Relaxed structures from a DFT study of HCl adsorbed on amorphous HfO2 with 6.7 F per nm²

They can include metastable forms and reference structures, such as a clean host or a free molecule. Learned potentials proposed many of the starting structures, and made any amorphous part.

A slab (ClF8H7Hf28O55), relaxed in r2SCAN+rVV10 with the first 49 atoms held:
99
Lattice="11.0452 0 0 -0.3012 10.8186 0 0 0 30" pbc="T T F"
H 3.936 6.808 5
O 4.146 7.473 5.655
H 0.503 1.544 6.021
H 2.618 3.776 6.006
O 1.034 0.885 6.479
O 1.971 3.436 6.627
H 6.892 8.544 6.691
O 1.544 9.102 6.869
O 9.528 8.735 7.066
Hf 3.057 7.979 7.209
H 4.377 10.627 7.22
O 2.018 6.307 7.3
O 4.565 9.685 7.311
O 6.901 8.257 7.61
Hf -0.088 9.996 7.559
O 10.165 4.413 7.75
Hf 2.333 1.742 7.914
O 4.261 1.958 7.916
Hf 1.026 4.792 7.981
H 6.879 6.044 7.958
O 9.872 0.572 8.287
O 6.962 5.309 8.578
O 7.571 2.533 8.751
Hf 8.725 8.243 8.782
O 1.72 0.124 8.932
Hf 5.617 9.168 9.042
O 1.548 3.061 9.13
Hf 8.717 4.309 9.109
O 3.958 7.954 9.117
Hf 5.618 2.347 9.356
O 9.403 6.454 9.389
O 10.53 9.066 9.431
O 5.564 0.263 9.567
Hf 8.797 1.012 9.78
O 7.66 9.826 9.836
O 0.983 5.385 9.872
O 5.046 4.194 9.951
O 6.887 7.56 9.973
O 9.74 2.813 10.215
Hf 6.206 5.764 10.69
O 1.466 8.172 10.661
Hf 0.733 10.249 10.7
Hf -0.152 6.857 10.828
Hf 0.517 3.438 10.92
O 7.726 4.499 10.956
O 4.279 2.079 11.061
O 6.846 1.814 11.203
Hf 3.387 7.977 11.179
O 5.192 9.052 11.168
O 9.958 0.185 11.264
O 0.987 1.502 11.35
O 4.186 6.143 11.358
Hf 5.151 0.308 11.648
O 10.292 5.043 11.603
O 2.779 10.193 11.585
Hf 7.386 8.701 11.742
Hf 4.022 3.968 11.788
O 9.413 8.12 11.798
O 2.041 4.12 12.179
O 6.856 6.837 12.418
O 6.689 10.457 12.501
Hf 7.377 3.175 12.627
O 5.753 4.355 12.662
O 0.428 9.897 12.722
O 0.401 6.863 12.925
Hf 10.75 1.072 12.99
O -0.046 3.153 13.246
O 2.975 8.086 13.232
O 8.808 1.79 13.31
O 3.766 2.75 13.521
O 4.448 0.125 13.564
Hf 10.275 5.142 13.584
O 8.296 4.752 13.743
Hf 10.133 8.616 13.75
Hf 2.225 10.111 13.759
O 7.895 8.706 13.868
O 1.549 1.183 14.019
O 6.427 1.84 14.139
Hf 1.884 3.342 14.123
Hf 7.85 0.196 14.159
Hf 7.49 6.639 14.297
O 9.563 10.526 14.344
O 3.285 5.162 14.389
Hf 1.899 6.861 14.403
O 9.492 6.832 14.601
O 0.82 5.041 14.841
F 5.451 7.116 14.772
Hf 4.552 1.664 14.891
O 0.965 8.624 14.858
F 3.368 0.058 15.664
F 5.117 3.491 15.846
F 6.717 5.385 15.782
Hf 4.616 5.501 15.79
F 2.786 2.672 15.862
F 6.616 10.627 15.894
F 3.158 7.064 16.049
H 7.005 9.187 16.537
Cl 7.489 8.022 16.941
F 4.259 5.34 17.64

A slab (ClF8H7Hf28O55), relaxed in r2SCAN+rVV10 with the first 49 atoms held:
99
Lattice="11.0452 0 0 -0.3012 10.8186 0 0 0 30" pbc="T T F"
H 3.936 6.808 5
O 4.146 7.473 5.655
H 0.503 1.544 6.021
H 2.618 3.776 6.006
O 1.034 0.885 6.479
O 1.971 3.436 6.627
H 6.892 8.544 6.691
O 1.544 9.102 6.869
O 9.528 8.735 7.066
Hf 3.057 7.979 7.209
H 4.377 10.627 7.22
O 2.018 6.307 7.3
O 4.565 9.685 7.311
O 6.901 8.257 7.61
Hf -0.088 9.996 7.559
O 10.165 4.413 7.75
Hf 2.333 1.742 7.914
O 4.261 1.958 7.916
Hf 1.026 4.792 7.981
H 6.879 6.044 7.958
O 9.872 0.572 8.287
O 6.962 5.309 8.578
O 7.571 2.533 8.751
Hf 8.725 8.243 8.782
O 1.72 0.124 8.932
Hf 5.617 9.168 9.042
O 1.548 3.061 9.13
Hf 8.717 4.309 9.109
O 3.958 7.954 9.117
Hf 5.618 2.347 9.356
O 9.403 6.454 9.389
O 10.53 9.066 9.431
O 5.564 0.263 9.567
Hf 8.797 1.012 9.78
O 7.66 9.826 9.836
O 0.983 5.385 9.872
O 5.046 4.194 9.951
O 6.887 7.56 9.973
O 9.74 2.813 10.215
Hf 6.206 5.764 10.69
O 1.466 8.172 10.661
Hf 0.733 10.249 10.7
Hf -0.152 6.857 10.828
Hf 0.517 3.438 10.92
O 7.726 4.499 10.956
O 4.279 2.079 11.061
O 6.846 1.814 11.203
Hf 3.387 7.977 11.179
O 5.192 9.052 11.168
O 9.957 0.2 11.263
O 1.017 1.482 11.407
O 4.183 6.148 11.362
Hf 5.205 0.34 11.647
O 10.268 5.059 11.591
O 2.779 10.159 11.581
Hf 7.383 8.696 11.748
Hf 4 3.948 11.823
O 9.397 8.141 11.808
O 2.035 4.159 12.215
O 6.863 6.827 12.389
O 6.725 10.461 12.515
Hf 7.363 3.197 12.608
O 5.741 4.39 12.667
O 0.433 9.901 12.735
O 0.387 6.878 12.914
Hf 10.682 1.089 12.984
O -0.017 3.162 13.115
O 3.012 8.055 13.24
O 8.774 1.786 13.296
O 4.459 0.095 13.526
O 3.7 2.696 13.541
Hf 10.268 5.115 13.575
O 8.284 4.737 13.748
Hf 2.304 9.97 13.689
Hf 10.122 8.606 13.751
O 6.382 1.904 13.949
O 7.844 8.661 13.927
Hf 7.784 0.246 14.192
O 1.521 1.078 14.15
Hf 1.86 3.399 14.252
Hf 7.481 6.603 14.254
O 9.503 10.512 14.313
Hf 1.893 6.844 14.427
O 3.275 5.107 14.469
O 9.475 6.819 14.596
F 5.446 7.081 14.729
O 0.826 5.137 14.803
Hf 4.611 1.597 14.89
O 0.969 8.598 14.851
H 1.243 1.046 15.091
F 3.035 10.762 15.583
F 6.411 0.168 15.707
F 5.253 3.523 15.743
Hf 4.65 5.483 15.816
F 2.959 2.567 15.888
Cl -0.053 2.591 15.956
F 6.784 5.601 15.95
F 3.189 7.064 16.046
F 4.253 5.283 17.647

A slab (ClF8H7Hf28O55), relaxed in r2SCAN+rVV10 with the first 49 atoms held:
99
Lattice="11.0452 0 0 -0.3012 10.8186 0 0 0 30" pbc="T T F"
H 3.936 6.808 5
O 4.146 7.473 5.655
H 0.503 1.544 6.021
H 2.618 3.776 6.006
O 1.034 0.885 6.479
O 1.971 3.436 6.627
H 6.892 8.544 6.691
O 1.544 9.102 6.869
O 9.528 8.735 7.066
Hf 3.057 7.979 7.209
H 4.377 10.627 7.22
O 2.018 6.307 7.3
O 4.565 9.685 7.311
O 6.901 8.257 7.61
Hf -0.088 9.996 7.559
O 10.165 4.413 7.75
Hf 2.333 1.742 7.914
O 4.261 1.958 7.916
Hf 1.026 4.792 7.981
H 6.879 6.044 7.958
O 9.872 0.572 8.287
O 6.962 5.309 8.578
O 7.571 2.533 8.751
Hf 8.725 8.243 8.782
O 1.72 0.124 8.932
Hf 5.617 9.168 9.042
O 1.548 3.061 9.13
Hf 8.717 4.309 9.109
O 3.958 7.954 9.117
Hf 5.618 2.347 9.356
O 9.403 6.454 9.389
O 10.53 9.066 9.431
O 5.564 0.263 9.567
Hf 8.797 1.012 9.78
O 7.66 9.826 9.836
O 0.983 5.385 9.872
O 5.046 4.194 9.951
O 6.887 7.56 9.973
O 9.74 2.813 10.215
Hf 6.206 5.764 10.69
O 1.466 8.172 10.661
Hf 0.733 10.249 10.7
Hf -0.152 6.857 10.828
Hf 0.517 3.438 10.92
O 7.726 4.499 10.956
O 4.279 2.079 11.061
O 6.846 1.814 11.203
Hf 3.387 7.977 11.179
O 5.192 9.052 11.168
O 9.963 0.179 11.251
O 0.982 1.499 11.354
O 4.182 6.146 11.36
Hf 5.169 0.322 11.649
O 10.297 5.04 11.614
O 2.767 10.187 11.582
Hf 4.039 3.958 11.818
O 9.403 8.12 11.823
Hf 7.387 8.713 11.759
O 2.052 4.095 12.191
O 6.864 6.837 12.391
Hf 7.395 3.19 12.589
O 6.699 10.46 12.562
O 5.78 4.41 12.651
O 0.408 9.891 12.734
O 0.406 6.85 12.934
Hf 10.735 1.058 12.989
O 2.979 8.085 13.238
O 8.797 1.774 13.259
O -0.039 3.138 13.255
O 4.429 0.139 13.536
O 3.808 2.734 13.543
Hf 10.31 5.121 13.6
O 8.322 4.715 13.767
Hf 10.118 8.61 13.776
Hf 2.223 10.106 13.752
O 7.871 8.642 13.933
O 1.536 1.174 14.03
O 6.425 1.955 14.007
Hf 1.925 3.292 14.128
Hf 7.793 0.295 14.221
Hf 7.498 6.593 14.243
O 9.504 10.521 14.349
O 3.326 5.156 14.386
Hf 1.912 6.853 14.407
O 9.492 6.806 14.624
O 0.863 5.018 14.844
F 5.503 7.114 14.811
Hf 4.631 1.59 14.923
O 0.954 8.602 14.867
F 3.344 -0.001 15.635
F 6.295 0.146 15.664
F 5.243 3.493 15.825
Hf 4.642 5.482 15.786
F 2.89 2.624 15.868
F 6.795 5.497 15.901
H 7.723 3.049 16.02
F 3.186 7.046 16.052
Cl 8.601 2.207 16.458
F 4.232 5.268 17.622

A slab (ClF8H7Hf28O55), relaxed in r2SCAN+rVV10 with the first 49 atoms held:
99
Lattice="11.0452 0 0 -0.3012 10.8186 0 0 0 30" pbc="T T F"
H 3.936 6.808 5
O 4.146 7.473 5.655
H 0.503 1.544 6.021
H 2.618 3.776 6.006
O 1.034 0.885 6.479
O 1.971 3.436 6.627
H 6.892 8.544 6.691
O 1.544 9.102 6.869
O 9.528 8.735 7.066
Hf 3.057 7.979 7.209
H 4.377 10.627 7.22
O 2.018 6.307 7.3
O 4.565 9.685 7.311
O 6.901 8.257 7.61
Hf -0.088 9.996 7.559
O 10.165 4.413 7.75
Hf 2.333 1.742 7.914
O 4.261 1.958 7.916
Hf 1.026 4.792 7.981
H 6.879 6.044 7.958
O 9.872 0.572 8.287
O 6.962 5.309 8.578
O 7.571 2.533 8.751
Hf 8.725 8.243 8.782
O 1.72 0.124 8.932
Hf 5.617 9.168 9.042
O 1.548 3.061 9.13
Hf 8.717 4.309 9.109
O 3.958 7.954 9.117
Hf 5.618 2.347 9.356
O 9.403 6.454 9.389
O 10.53 9.066 9.431
O 5.564 0.263 9.567
Hf 8.797 1.012 9.78
O 7.66 9.826 9.836
O 0.983 5.385 9.872
O 5.046 4.194 9.951
O 6.887 7.56 9.973
O 9.74 2.813 10.215
Hf 6.206 5.764 10.69
O 1.466 8.172 10.661
Hf 0.733 10.249 10.7
Hf -0.152 6.857 10.828
Hf 0.517 3.438 10.92
O 7.726 4.499 10.956
O 4.279 2.079 11.061
O 6.846 1.814 11.203
Hf 3.387 7.977 11.179
O 5.192 9.052 11.168
O 9.913 0.176 11.288
O 0.961 1.49 11.344
O 4.178 6.145 11.359
O 10.298 5.042 11.607
O 2.743 10.174 11.57
Hf 5.199 0.322 11.668
Hf 4.03 3.956 11.812
O 9.408 8.096 11.796
Hf 7.378 8.739 11.786
O 2.04 4.107 12.184
O 6.845 6.858 12.4
Hf 7.384 3.2 12.597
O 5.775 4.409 12.642
O 0.373 9.893 12.727
O 6.665 10.434 12.669
O 0.391 6.855 12.94
Hf 10.726 1.083 12.958
O -0.054 3.137 13.214
O 2.966 8.085 13.237
O 8.781 1.766 13.331
O 4.349 0.2 13.508
O 3.774 2.763 13.543
Hf 10.299 5.106 13.593
O 8.312 4.728 13.728
Hf 10.145 8.496 13.739
Hf 2.197 10.096 13.729
O 7.976 8.609 13.918
O 1.491 1.183 14.018
O 6.37 1.984 14.018
Hf 1.905 3.298 14.12
Hf 7.5 6.587 14.245
Hf 7.672 0.454 14.388
O 3.323 5.181 14.403
Hf 1.929 6.84 14.423
O 9.619 10.495 14.47
O 9.51 6.753 14.65
O 0.856 5.01 14.828
F 5.512 7.136 14.808
O 0.94 8.586 14.861
Hf 4.543 1.6 14.958
H 9.771 10.786 15.392
F 5.993 0.155 15.629
F 2.949 10.807 15.61
F 5.149 3.504 15.825
Hf 4.651 5.5 15.807
F 2.82 2.601 15.87
F 6.78 5.501 15.887
F 3.186 7.079 16.053
Cl 8.633 1.121 16.584
F 4.226 5.318 17.637
